Relaxed structures from a DFT study of a vacancy of S in free-standing monolayer SnS (puckered)

They can include metastable forms and reference structures, such as a clean host or a free molecule. Learned potentials proposed many of the starting structures, and made any amorphous part.

A slab (S49Sn50, charge +1, net moment 1 μB), relaxed in HSE06:
99
Lattice="19.8228 0 0 0 22.1929 0 0 0 19" pbc="T T F"
Sn 19.692 22.188 7.555
Sn 15.918 4.113 7.677
Sn 15.989 8.478 7.709
Sn 11.856 0.024 7.816
Sn 3.954 0.121 7.845
Sn 11.8 4.408 7.771
Sn 15.813 13.24 7.848
Sn 19.777 13.21 7.85
Sn 11.879 17.747 7.825
Sn 15.856 17.72 7.841
Sn 19.803 17.668 7.814
Sn 3.879 17.753 7.85
Sn 7.902 22.172 7.815
Sn 15.871 0.089 7.946
Sn 7.95 4.468 7.881
Sn 4.06 4.623 7.857
S 14.492 6.251 7.912
Sn 0.065 8.767 7.875
Sn 4.01 8.891 7.916
Sn 3.939 13.271 7.901
Sn 7.938 13.3 7.919
Sn 11.869 13.303 7.939
Sn 7.881 17.796 7.864
Sn 7.983 9.003 8.026
S 9.861 2.645 8.229
S 13.764 2.656 8.167
S 2.14 2.823 8.181
S 5.988 2.768 8.241
S 18.018 6.916 8.221
S 17.79 11.481 8.193
S 1.944 15.959 8.249
S 17.826 15.982 8.227
S 9.893 20.442 8.216
S 5.872 20.478 8.22
S 17.84 20.507 8.214
S 13.945 20.566 8.206
S 1.833 20.69 8.241
S 2.067 7.103 8.295
S 1.96 11.512 8.283
S 5.96 11.582 8.347
S 13.807 11.574 8.316
S 13.88 16.024 8.26
S 5.855 16.074 8.257
S 9.885 16.068 8.261
Sn 19.529 3.755 8.432
S 5.999 7.18 8.359
S 9.972 7.272 8.411
S 9.899 11.561 8.401
Sn 12.119 8.733 8.47
S 19.426 1.438 9.777
S 16.538 4.131 10.185
S 15.762 9.183 10.202
S 11.855 4.875 10.295
Sn 13.78 6.691 10.346
S 19.802 18.222 10.332
S 11.916 18.286 10.333
S 7.926 0.432 10.35
S 11.876 0.476 10.354
S 4.007 0.563 10.372
S 3.999 4.89 10.431
S 7.957 4.93 10.424
S 19.792 9.251 10.403
S 3.966 9.379 10.445
S 19.769 13.713 10.376
S 3.923 13.781 10.417
S 15.85 13.793 10.365
S 7.887 13.908 10.42
S 3.822 18.35 10.368
S 7.869 18.278 10.385
S 15.898 18.301 10.371
S 15.759 0.504 10.479
S 11.877 13.845 10.458
S 7.917 9.396 10.563
Sn 13.759 2.298 10.722
Sn 2.19 2.482 10.714
S 0.169 4.921 10.679
Sn 17.85 6.419 10.749
Sn 17.736 10.908 10.69
Sn 1.872 20.016 10.741
Sn 5.886 20.043 10.747
Sn 9.885 19.988 10.745
Sn 17.867 19.955 10.729
Sn 6.026 2.241 10.762
Sn 9.881 2.183 10.753
Sn 2.089 6.734 10.833
Sn 1.923 11.055 10.809
Sn 13.971 11.109 10.841
Sn 1.909 15.465 10.777
Sn 13.885 15.54 10.787
Sn 17.829 15.477 10.761
Sn 5.873 15.582 10.781
Sn 9.894 15.623 10.794
Sn 13.872 20.018 10.751
Sn 9.922 6.619 10.887
Sn 6.009 6.679 10.86
S 11.818 9.56 10.858
Sn 5.918 11.125 10.881
Sn 9.819 11.265 10.963
Sn 17.543 2.088 11.445

A slab (S49Sn50), relaxed in HSE06:
99
Lattice="19.8228 0 0 0 22.1929 0 0 0 19" pbc="T T F"
Sn 19.811 4.419 7.941
Sn 3.972 4.421 8.05
Sn 19.812 17.677 8.034
Sn 3.955 22.106 7.977
Sn 15.843 22.108 7.978
Sn 7.922 4.393 8.079
Sn 11.878 4.393 8.08
Sn 15.829 4.421 8.053
Sn 3.963 8.846 8.102
Sn 7.925 8.832 8.136
Sn 11.875 8.832 8.137
Sn 15.837 8.845 8.104
Sn 19.81 8.851 8.085
Sn 3.965 13.275 8.127
Sn 15.834 13.275 8.128
Sn 19.811 13.268 8.109
Sn 3.942 17.726 8.122
Sn 7.918 17.729 8.137
Sn 11.881 17.73 8.137
Sn 15.858 17.726 8.122
Sn 7.913 22.141 8.079
Sn 11.885 22.142 8.079
Sn 19.812 0.149 8.186
Sn 7.921 13.289 8.161
Sn 11.879 13.289 8.162
S 1.965 2.665 8.289
S 17.835 2.665 8.294
S 5.925 2.661 8.417
S 13.875 2.661 8.418
S 1.975 7.111 8.444
S 17.824 7.11 8.446
S 1.921 20.463 8.368
S 17.88 20.464 8.366
S 9.9 2.65 8.454
S 5.938 7.093 8.485
S 9.9 7.082 8.507
S 13.861 7.093 8.487
S 1.979 11.539 8.495
S 5.95 11.539 8.526
S 13.849 11.539 8.528
S 17.82 11.538 8.495
S 9.9 11.551 8.537
S 1.98 15.957 8.474
S 5.922 16.004 8.524
S 9.9 15.991 8.542
S 13.879 16.005 8.524
S 17.819 15.958 8.474
S 5.932 20.391 8.462
S 9.9 20.415 8.486
S 13.867 20.393 8.461
S 3.874 0.432 10.491
S 15.923 0.428 10.492
S 19.812 4.833 10.479
S 19.812 18.199 10.538
S 7.886 0.455 10.589
S 11.912 0.455 10.589
S 3.93 4.829 10.58
S 7.903 4.84 10.607
S 11.896 4.84 10.609
S 15.87 4.829 10.583
S 3.951 9.301 10.628
S 15.849 9.3 10.63
S 19.811 9.308 10.61
S 3.95 13.763 10.647
S 15.85 13.763 10.648
S 19.811 13.753 10.627
S 3.898 18.249 10.643
S 15.901 18.251 10.642
Sn 1.685 1.911 10.702
Sn 18.114 1.905 10.704
S 7.92 9.298 10.66
S 11.879 9.297 10.661
S 7.91 13.782 10.681
S 11.89 13.783 10.682
S 7.904 18.238 10.654
S 11.895 18.237 10.653
Sn 5.856 2.183 10.935
Sn 13.942 2.182 10.936
Sn 1.922 19.996 10.872
Sn 17.877 19.998 10.871
Sn 9.899 2.169 10.976
Sn 1.946 6.56 10.952
Sn 5.905 6.566 10.998
Sn 9.899 6.566 11.017
Sn 13.893 6.566 11
Sn 17.854 6.559 10.954
Sn 1.969 11.037 11.012
Sn 5.93 11.031 11.039
Sn 13.869 11.03 11.041
Sn 17.831 11.037 11.013
Sn 1.961 15.501 11
Sn 5.921 15.506 11.042
Sn 13.879 15.507 11.042
Sn 17.839 15.502 11
Sn 5.911 19.975 10.994
Sn 9.9 19.97 11.015
Sn 13.888 19.976 10.994
Sn 9.899 11.031 11.051
Sn 9.9 15.515 11.059

A slab (S49Sn50), relaxed in HSE06:
99
Lattice="19.8228 0 0 0 22.1929 0 0 0 19" pbc="T T F"
Sn 4.01 22.049 7.9
Sn 0.037 4.447 8.032
Sn 3.943 4.45 8.08
Sn 7.882 4.421 8.114
Sn 15.844 4.435 8.137
Sn 11.834 4.476 8.142
Sn 0.002 8.886 8.135
Sn 3.969 8.896 8.124
Sn 3.968 13.309 8.118
Sn 19.807 13.299 8.125
Sn 3.983 17.706 8.082
Sn 7.957 17.7 8.104
Sn 19.784 17.712 8.053
Sn 7.935 22.156 8.089
Sn 11.908 22.17 8.133
Sn 0.171 0.087 8.203
Sn 15.906 0.056 8.155
Sn 11.9 8.833 8.216
Sn 7.917 8.908 8.156
Sn 15.857 8.874 8.175
Sn 7.971 13.299 8.176
Sn 11.917 13.29 8.187
Sn 15.842 13.3 8.174
Sn 11.919 17.765 8.169
Sn 15.877 17.787 8.197
S 2.017 20.312 8.201
S 1.976 2.717 8.341
S 5.901 2.678 8.424
S 17.884 2.667 8.431
S 1.961 15.999 8.445
S 5.978 20.374 8.428
S 9.88 2.708 8.507
S 13.823 2.758 8.514
S 17.822 7.147 8.518
S 1.988 7.162 8.5
S 5.951 7.173 8.521
S 1.972 11.57 8.511
S 5.966 11.591 8.529
S 17.821 11.559 8.535
S 5.988 15.937 8.48
S 9.957 16.004 8.545
S 17.8 15.973 8.512
S 9.917 20.434 8.503
S 13.926 7.042 8.558
S 9.885 7.147 8.553
S 9.973 11.52 8.566
S 13.867 11.544 8.586
S 13.911 16.051 8.566
S 13.916 20.483 8.564
S 17.907 20.593 8.578
S 3.854 0.359 10.409
S 7.849 0.466 10.6
S 11.837 0.476 10.645
S 0.022 4.923 10.571
S 3.956 4.894 10.609
S 7.867 4.877 10.641
S 3.964 9.375 10.648
S 0.001 13.793 10.638
S 3.952 13.809 10.63
S 3.942 18.198 10.594
S 7.919 18.215 10.618
S 19.816 18.227 10.56
S 15.817 0.642 10.674
Sn 1.544 1.621 10.657
S 15.981 4.752 10.708
S 11.84 4.947 10.682
S 11.939 9.249 10.746
S 15.863 9.343 10.698
S 19.82 9.346 10.66
S 7.926 9.377 10.686
S 7.966 13.772 10.692
S 11.918 13.809 10.702
S 15.858 13.783 10.694
S 11.905 18.266 10.688
S 15.904 18.282 10.725
Sn 1.932 20.077 10.729
Sn 5.762 2.153 10.925
Sn 17.66 2.505 10.941
Sn 9.811 2.189 11.019
Sn 13.757 2.255 11.039
Sn 2.001 6.621 11.016
Sn 5.892 6.622 11.033
Sn 17.921 6.641 11.024
Sn 1.981 11.1 11.034
Sn 5.951 15.535 11.007
Sn 17.852 15.529 11.034
Sn 1.976 15.567 10.982
Sn 5.904 19.927 10.967
Sn 9.882 19.97 11.028
Sn 17.912 19.992 11.034
Sn 9.812 6.641 11.067
Sn 13.824 6.634 11.058
Sn 5.935 11.114 11.052
Sn 9.933 11.05 11.081
Sn 13.89 11.059 11.1
Sn 17.849 11.089 11.057
Sn 9.928 15.534 11.068
Sn 13.897 15.538 11.083
Sn 13.885 19.998 11.076

A slab (S49Sn50, charge -1, net moment 1 μB), relaxed in HSE06:
99
Lattice="19.8228 0 0 0 22.1929 0 0 0 19" pbc="T T F"
Sn 19.808 17.684 7.929
Sn 15.866 22.143 7.937
Sn 15.819 4.498 8.034
Sn 3.969 17.743 8.012
Sn 7.965 17.679 7.999
Sn 11.918 17.659 7.999
Sn 15.869 17.725 8.034
Sn 4.051 22.071 7.975
Sn 7.968 22.095 8.002
Sn 11.906 22.155 8.003
Sn 0.057 0.017 8.131
Sn 0.065 4.306 8.087
Sn 7.838 4.391 8.145
Sn 11.85 4.433 8.073
Sn 0.009 8.835 8.121
Sn 7.858 8.814 8.146
Sn 11.833 8.861 8.12
Sn 15.842 8.876 8.09
Sn 0 13.267 8.063
Sn 3.959 13.292 8.083
Sn 7.903 13.301 8.095
Sn 11.874 13.279 8.081
Sn 15.844 13.255 8.06
S 2.02 20.342 8.144
Sn 3.932 8.811 8.159
S 17.794 2.731 8.316
Sn 3.799 4.227 8.292
S 6.049 20.291 8.303
S 17.834 20.414 8.275
S 9.876 2.69 8.434
S 13.863 2.721 8.384
S 9.969 15.901 8.391
S 1.977 15.985 8.373
S 5.957 15.977 8.397
S 13.91 15.958 8.418
S 17.817 15.952 8.375
S 9.956 20.394 8.372
S 13.877 20.415 8.356
S 5.875 2.616 8.517
S 5.894 7.063 8.54
S 9.855 7.098 8.507
S 13.837 7.146 8.468
S 17.825 7.135 8.459
S 13.862 11.517 8.462
S 17.839 11.533 8.46
S 1.983 11.55 8.482
S 5.929 11.559 8.502
S 9.884 11.555 8.476
S 1.969 7.099 8.559
S 1.84 2.465 8.711
S 19.792 18.216 10.422
S 4.087 0.096 10.498
S 7.964 0.37 10.524
S 15.881 0.437 10.454
S 11.917 0.453 10.513
S 8.001 18.124 10.494
S 3.931 18.245 10.521
S 11.936 18.179 10.505
S 11.872 4.88 10.6
S 15.833 4.898 10.567
S 19.747 4.872 10.598
S 11.856 9.343 10.634
S 15.843 9.342 10.609
S 19.809 9.351 10.633
S 3.949 13.833 10.585
S 7.918 13.821 10.602
S 11.91 13.761 10.592
S 15.864 13.764 10.57
S 19.817 13.796 10.566
S 15.888 18.239 10.553
S 7.887 4.843 10.663
S 3.947 9.347 10.669
S 7.897 9.344 10.652
Sn 1.895 20.072 10.66
Sn 17.909 2.151 10.778
S 3.912 4.834 10.765
Sn 17.885 20.014 10.767
Sn 1.046 1.157 10.855
Sn 9.905 2.139 10.933
Sn 13.921 2.178 10.887
Sn 13.878 15.499 10.941
Sn 17.837 15.532 10.903
Sn 1.967 15.573 10.904
Sn 5.939 15.592 10.927
Sn 9.909 15.553 10.928
Sn 9.912 19.87 10.894
Sn 5.884 20.009 10.864
Sn 13.889 19.953 10.881
Sn 5.857 1.943 10.992
Sn 9.866 6.582 11.016
Sn 13.858 6.621 10.977
Sn 17.824 6.62 10.972
Sn 1.965 11.086 11.003
Sn 5.922 11.086 11.018
Sn 9.88 11.087 10.995
Sn 13.855 11.078 10.981
Sn 17.824 11.079 10.984
Sn 1.918 6.548 11.071
Sn 5.884 6.56 11.06

A slab (S49Sn50, charge -1, net moment 1 μB), relaxed in HSE06:
99
Lattice="19.8228 0 0 0 22.1929 0 0 0 19" pbc="T T F"
Sn 3.952 22.057 7.941
Sn 15.868 22.052 7.939
Sn 7.908 4.44 8.035
Sn 11.917 4.439 8.037
Sn 7.926 22.147 8.006
Sn 11.895 22.146 8.006
Sn -0.001 4.414 8.068
Sn 3.922 4.446 8.077
Sn 15.906 4.439 8.083
Sn 3.951 8.896 8.145
Sn 7.923 8.898 8.138
Sn 11.903 8.897 8.138
Sn 15.873 8.894 8.147
Sn 7.925 17.688 8.09
Sn 11.897 17.687 8.09
Sn 0.001 17.758 8.06
Sn 3.94 17.775 8.132
Sn 15.883 17.776 8.13
Sn 0 8.884 8.154
Sn 0 13.328 8.167
Sn 3.962 13.333 8.169
Sn 7.923 13.327 8.171
Sn 11.901 13.329 8.172
Sn 15.861 13.334 8.169
Sn 0 0.166 8.346
S 1.984 20.33 8.304
S 17.835 20.322 8.297
S 1.969 2.674 8.386
S 5.929 2.704 8.367
S 9.912 2.712 8.374
S 13.895 2.701 8.37
S 17.859 2.667 8.397
S 5.979 20.372 8.393
S 9.91 20.426 8.406
S 13.84 20.369 8.392
S 1.98 7.156 8.511
S 5.939 7.161 8.484
S 9.913 7.155 8.473
S 13.885 7.158 8.486
S 17.843 7.156 8.514
S 1.98 11.594 8.55
S 5.942 11.587 8.549
S 9.912 11.589 8.538
S 13.882 11.588 8.549
S 17.842 11.594 8.55
S 1.991 16.006 8.504
S 5.94 15.99 8.525
S 9.91 15.95 8.515
S 13.881 15.988 8.524
S 17.833 16.007 8.503
S 4.029 0.362 10.452
S 15.789 0.354 10.451
S 7.928 0.48 10.507
S 11.893 0.478 10.507
S 0.002 4.863 10.592
S 3.964 4.873 10.597
S 7.92 4.881 10.561
S 11.904 4.88 10.563
S 15.86 4.872 10.602
S 7.944 18.226 10.591
S 11.876 18.225 10.591
S 0.001 18.265 10.565
S 15.867 18.271 10.65
Sn 1.733 1.611 10.723
Sn 18.096 1.586 10.728
S 7.933 9.349 10.66
S 11.892 9.349 10.661
S 0 9.358 10.675
S 3.965 9.356 10.668
S 15.858 9.356 10.67
S 0 13.826 10.679
S 3.961 13.818 10.687
S 7.926 13.798 10.692
S 11.896 13.798 10.692
S 15.863 13.82 10.687
S 3.955 18.271 10.652
Sn 1.945 20.069 10.815
Sn 17.88 20.071 10.809
Sn 5.905 2.191 10.874
Sn 9.911 2.212 10.887
Sn 13.918 2.187 10.876
Sn 5.954 19.99 10.937
Sn 9.911 19.972 10.934
Sn 13.869 19.989 10.937
Sn 1.959 6.563 11.016
Sn 5.92 6.602 10.988
Sn 9.912 6.604 10.97
Sn 13.905 6.6 10.99
Sn 17.866 6.562 11.018
Sn 9.912 11.085 11.048
Sn 9.911 15.538 11.041
Sn 1.981 15.573 11.024
Sn 5.946 15.552 11.042
Sn 13.876 15.554 11.041
Sn 17.843 15.574 11.024
Sn 1.982 11.082 11.06
Sn 5.949 11.079 11.057
Sn 13.875 11.08 11.057
Sn 17.841 11.082 11.061

A slab (S49Sn50, charge -2), relaxed in HSE06:
99
Lattice="19.8228 0 0 0 22.1929 0 0 0 19" pbc="T T F"
Sn 7.901 13.313 7.946
Sn 11.894 13.255 7.913
Sn 15.878 13.251 7.93
Sn 8.009 17.644 7.855
Sn 11.944 17.646 7.869
Sn 0.007 17.787 7.911
Sn 15.886 17.77 7.948
Sn 11.915 0.012 8.005
Sn 15.866 0.002 7.972
Sn 11.82 8.881 8.029
Sn 15.875 8.873 8.029
Sn 0.023 13.308 7.978
Sn 3.956 13.343 7.99
Sn 4.005 17.786 7.964
Sn 7.984 22.116 8.036
Sn 11.874 4.459 8.12
Sn 15.867 4.496 8.075
Sn 0.038 8.807 8.108
Sn 7.829 8.805 8.105
Sn 4.084 22.064 8.08
Sn 7.808 4.397 8.239
Sn 3.911 8.788 8.165
S 10.023 15.853 8.219
S 6.021 15.95 8.235
S 2.084 20.344 8.234
S 17.804 20.412 8.232
Sn 0.057 22.183 8.246
Sn 0.079 4.189 8.255
S 9.899 11.547 8.318
S 13.909 11.496 8.314
S 13.934 15.961 8.272
S 17.837 16.013 8.263
S 1.98 16.051 8.289
S 6.12 20.275 8.292
S 9.981 20.429 8.328
S 13.863 20.45 8.294
S 13.832 7.196 8.412
S 17.876 11.55 8.359
S 1.993 11.591 8.409
S 5.906 11.593 8.391
S 9.879 2.735 8.493
S 13.884 2.749 8.452
S 17.773 2.721 8.524
Sn 3.716 4.109 8.498
S 9.834 7.111 8.48
S 17.861 7.133 8.469
S 1.973 7.075 8.623
S 5.872 7.053 8.569
S 5.863 2.602 8.681
S 1.785 2.345 9.032
S 11.95 13.725 10.414
S 7.955 13.806 10.435
S 15.884 13.783 10.426
S 8.097 18.018 10.352
S 11.957 18.136 10.374
S 19.776 18.248 10.406
S 15.835 0.354 10.495
S 11.927 0.458 10.526
S 11.856 9.413 10.523
S 15.866 9.39 10.53
S 0.002 13.855 10.468
S 3.957 13.913 10.479
S 4.089 18.089 10.464
S 15.871 18.234 10.472
S 8.028 0.354 10.571
S 11.877 4.964 10.626
S 15.791 5.028 10.574
S 0.004 9.417 10.597
S 3.952 9.422 10.644
S 7.89 9.424 10.58
S 4.21 22.14 10.608
S 7.893 4.901 10.739
S 19.728 4.894 10.73
Sn 17.89 20.038 10.723
Sn 13.862 11.136 10.845
Sn 9.921 15.528 10.764
Sn 13.888 15.493 10.79
Sn 17.848 15.589 10.785
Sn 1.984 15.659 10.814
Sn 5.943 15.696 10.787
Sn 9.949 19.794 10.82
Sn 5.935 19.901 10.848
Sn 13.896 19.942 10.809
Sn 1.854 20.257 10.772
Sn 13.968 2.141 10.941
S 3.91 4.876 10.918
Sn 13.845 6.747 10.938
Sn 17.835 11.141 10.889
Sn 1.972 11.165 10.933
Sn 5.929 11.183 10.916
Sn 9.88 11.186 10.852
Sn 9.943 2.139 10.975
Sn 17.784 2.22 11.049
Sn 9.876 6.659 11.001
Sn 17.809 6.679 10.995
Sn 0.696 0.973 11.054
Sn 5.91 1.845 11.123
Sn 1.895 6.58 11.145
Sn 5.885 6.616 11.097

A slab (S49Sn50, charge -2), relaxed in HSE06:
99
Lattice="19.8228 0 0 0 22.1929 0 0 0 19" pbc="T T F"
Sn 11.888 13.26 7.931
Sn 15.874 13.255 7.943
Sn 8.004 17.646 7.858
Sn 11.939 17.641 7.87
Sn 0.005 17.78 7.902
Sn 15.882 17.767 7.945
Sn 11.912 0.01 7.991
Sn 11.816 8.891 8.039
Sn 15.87 8.882 8.039
Sn 0.019 13.308 7.989
Sn 3.954 13.342 8.004
Sn 7.896 13.316 7.962
Sn 4.001 17.783 7.958
Sn 7.982 22.114 8.019
Sn 15.859 22.187 7.951
Sn 11.873 4.463 8.11
Sn 15.862 4.502 8.061
Sn 0.033 8.813 8.115
Sn 7.826 8.812 8.115
Sn 4.078 22.069 8.059
Sn 0.07 4.195 8.238
Sn 7.807 4.403 8.224
Sn 3.907 8.794 8.172
S 10.014 15.854 8.23
S 6.016 15.951 8.241
S 2.078 20.35 8.216
S 17.798 20.407 8.209
Sn 0.048 22.184 8.216
S 13.903 11.502 8.331
S 9.893 11.551 8.337
S 1.977 16.046 8.29
S 13.93 15.957 8.28
S 17.834 16.009 8.265
S 6.112 20.277 8.279
S 9.978 20.427 8.317
S 13.857 20.443 8.281
S 13.882 2.753 8.434
S 13.827 7.204 8.416
S 1.99 11.593 8.423
S 5.902 11.592 8.409
S 17.873 11.551 8.374
S 9.878 2.738 8.475
S 17.766 2.724 8.503
Sn 3.71 4.114 8.477
S 9.832 7.117 8.483
S 17.856 7.14 8.472
S 1.969 7.079 8.624
S 5.869 7.058 8.568
S 5.861 2.607 8.655
S 1.778 2.347 8.999
S 11.944 13.733 10.431
S 15.882 13.788 10.439
S 8.088 18.03 10.354
S 11.954 18.141 10.371
S 19.775 18.252 10.392
S 15.832 0.349 10.473
S 11.927 0.461 10.51
S 11.852 9.413 10.537
S 15.862 9.39 10.542
S 7.947 13.812 10.451
S -0.001 13.86 10.477
S 3.953 13.917 10.492
S 4.079 18.1 10.456
S 15.872 18.241 10.466
S 8.024 0.358 10.552
S 11.874 4.958 10.619
S 15.787 5.025 10.564
S 0.001 9.414 10.607
S 7.885 9.42 10.594
S 4.201 22.154 10.586
S 7.89 4.895 10.727
S 19.723 4.885 10.718
S 3.947 9.417 10.654
Sn 17.895 20.048 10.702
Sn 9.913 15.534 10.775
Sn 13.884 15.5 10.799
Sn 17.845 15.596 10.789
Sn 1.978 15.664 10.816
Sn 5.937 15.702 10.792
Sn 9.948 19.803 10.813
Sn 5.926 19.915 10.836
Sn 13.897 19.948 10.8
Sn 1.852 20.263 10.755
Sn 13.972 2.142 10.922
S 3.905 4.865 10.901
Sn 13.842 6.742 10.938
Sn 13.857 11.136 10.86
Sn 17.832 11.139 10.903
Sn 1.968 11.16 10.946
Sn 5.924 11.177 10.932
Sn 9.875 11.183 10.868
Sn 0.689 0.976 11.023
Sn 9.942 2.143 10.957
Sn 17.78 2.217 11.027
Sn 9.874 6.652 11
Sn 17.806 6.671 10.994
Sn 5.907 1.854 11.098
Sn 1.89 6.569 11.142
Sn 5.879 6.605 11.093

A slab (S49Sn50, charge +2), relaxed in rev-vdW-DF2:
99
Lattice="20.2639 0 0 0 21.2164 0 0 0 19" pbc="T T F"
Sn 20.159 21.15 7.511
Sn 4.067 0.124 7.806
Sn 8.098 0.059 7.788
Sn 12.139 0.117 7.821
Sn 8.054 4.296 7.8
Sn 16.103 4.342 7.801
Sn 4.04 4.4 7.785
Sn 12.059 4.354 7.822
Sn 0.018 8.461 7.844
Sn 3.988 8.51 7.815
Sn 16.325 8.462 7.843
Sn 8.016 8.563 7.829
Sn 16.235 12.74 7.82
Sn 20.259 12.721 7.811
Sn 4.014 12.774 7.813
Sn 8.087 12.78 7.838
Sn 12.237 12.784 7.82
Sn 4.069 16.984 7.823
Sn 12.168 17.024 7.792
Sn 16.222 17 7.826
Sn 20.255 16.956 7.803
Sn 8.141 17.076 7.802
Sn 12.037 8.625 7.852
Sn 16.219 0.162 7.995
S 2.074 2.586 8.138
S 6.066 2.497 8.19
S 10.105 2.514 8.227
S 14.106 2.573 8.238
S 14.476 6.435 8.214
S 10.08 6.81 8.226
S 10.27 10.845 8.192
S 18.253 10.938 8.237
S 2.031 10.965 8.248
S 6.098 11.028 8.219
S 14.187 10.977 8.22
S 2.045 15.21 8.212
S 6.12 15.199 8.192
S 14.216 15.228 8.234
S 18.228 15.204 8.223
S 10.151 15.272 8.186
S 6.046 19.497 8.184
S 10.156 19.482 8.194
S 18.237 19.473 8.18
S 1.888 19.596 8.199
S 14.288 19.614 8.215
S 2.041 6.685 8.259
S 6.053 6.745 8.274
S 18.296 6.689 8.274
Sn 19.922 3.658 8.41
S 19.743 1.31 9.763
S 16.733 4.143 10.32
S 4.061 0.402 10.378
S 8.113 0.352 10.371
S 12.15 0.414 10.407
S 4.035 4.561 10.408
S 8.08 4.628 10.382
S 12.086 4.698 10.404
S 12.353 8.642 10.426
S 0.018 8.817 10.432
S 4.066 8.893 10.387
S 8.083 8.915 10.415
S 16.225 8.866 10.413
S 8.224 13.041 10.415
S 0.005 13.089 10.387
S 4.076 13.122 10.394
S 12.165 13.135 10.395
S 16.213 13.069 10.402
S 0.003 17.302 10.382
S 4 17.399 10.398
S 8.093 17.382 10.375
S 12.202 17.383 10.355
S 16.27 17.417 10.421
S 16.118 0.425 10.572
Sn 2.148 2.329 10.721
S 0.107 4.674 10.744
Sn 18.269 19.114 10.745
Sn 6.1 2.179 10.768
Sn 10.08 2.178 10.802
Sn 14.05 2.277 10.817
Sn 6.068 6.397 10.836
Sn 10.043 6.464 10.809
Sn 14.054 6.519 10.779
Sn 2.013 10.643 10.826
Sn 18.257 10.634 10.818
Sn 6.022 10.697 10.805
Sn 10.052 10.712 10.769
Sn 14.257 10.652 10.795
Sn 2.009 14.886 10.796
Sn 6.104 14.874 10.763
Sn 14.195 14.879 10.807
Sn 18.243 14.854 10.804
Sn 10.195 14.958 10.767
Sn 2.003 19.118 10.755
Sn 6.092 19.21 10.765
Sn 10.125 19.16 10.771
Sn 14.178 19.18 10.808
Sn 18.295 6.369 10.858
Sn 2.08 6.492 10.852
Sn 17.912 2.089 11.489

A slab (S49Sn50, charge +1, net moment 1 μB), relaxed in rev-vdW-DF2:
99
Lattice="20.2639 0 0 0 21.2164 0 0 0 19" pbc="T T F"
Sn 20.256 4.336 7.923
Sn 8.102 0.029 8.041
Sn 12.141 0.029 8.042
Sn 4.057 0.062 7.996
Sn 16.187 0.063 7.997
Sn 4.073 4.312 8.014
Sn 8.114 4.301 8.026
Sn 12.129 4.301 8.025
Sn 16.172 4.315 8.012
Sn 4.04 8.559 8.037
Sn 16.208 8.56 8.038
Sn 20.256 8.567 8.018
Sn 20.255 17.003 8.03
Sn 8.092 8.542 8.099
Sn 12.151 8.542 8.1
Sn 4.049 12.787 8.075
Sn 8.095 12.782 8.125
Sn 12.148 12.782 8.125
Sn 16.197 12.787 8.076
Sn 20.256 12.779 8.055
Sn 4.041 17.031 8.103
Sn 8.1 17.026 8.094
Sn 12.144 17.027 8.094
Sn 16.205 17.031 8.102
S 1.989 2.484 8.257
S 18.256 2.484 8.258
S 6.089 2.511 8.396
S 10.122 2.498 8.434
S 14.157 2.514 8.393
S 6.028 6.696 8.428
S 14.219 6.695 8.428
S 2.032 6.758 8.387
S 18.214 6.758 8.386
S 2.018 10.979 8.439
S 18.228 10.978 8.439
S 2.026 15.221 8.449
S 18.219 15.221 8.448
S 1.977 19.52 8.365
S 6.059 19.472 8.45
S 18.269 19.523 8.364
S 10.122 6.759 8.46
S 10.123 10.922 8.474
S 6.086 10.992 8.48
S 14.159 10.992 8.479
S 6.057 15.223 8.475
S 10.122 15.239 8.506
S 14.189 15.224 8.474
S 10.123 19.442 8.451
S 14.185 19.472 8.451
Sn 20.255 0.126 8.687
S 20.255 4.657 10.508
S 4.039 0.449 10.568
S 8.106 0.368 10.61
S 12.14 0.37 10.611
S 16.204 0.452 10.568
S 3.931 4.494 10.623
S 16.316 4.495 10.62
S 8.091 4.628 10.607
S 12.154 4.629 10.606
S 20.255 8.841 10.599
S 4.036 8.859 10.616
S 16.21 8.859 10.616
S 20.255 13.095 10.628
S 20.254 17.344 10.603
S 8.052 8.804 10.686
S 12.194 8.803 10.687
S 4.035 13.092 10.652
S 8.106 13.095 10.701
S 12.14 13.096 10.701
S 16.21 13.092 10.653
S 3.997 17.391 10.682
S 8.073 17.365 10.667
S 12.172 17.364 10.667
S 16.248 17.392 10.681
Sn 2.112 2.325 10.821
Sn 18.131 2.329 10.824
Sn 1.99 19.179 10.934
Sn 18.257 19.18 10.933
Sn 6.101 2.185 10.974
Sn 10.121 2.162 11.004
Sn 14.141 2.188 10.972
Sn 1.981 6.449 10.957
Sn 6.093 6.42 10.983
Sn 10.12 6.408 11.031
Sn 14.149 6.422 10.983
Sn 18.266 6.451 10.956
Sn 10.121 10.612 11.037
Sn 2.015 10.658 11.011
Sn 6.036 10.654 11.049
Sn 14.209 10.654 11.048
Sn 18.233 10.659 11.01
Sn 2.006 14.899 11.023
Sn 6.064 14.89 11.044
Sn 14.181 14.891 11.043
Sn 18.241 14.898 11.022
Sn 10.121 19.148 11.033
Sn 6.072 19.178 11.025
Sn 14.172 19.177 11.026
Sn 10.122 14.907 11.077
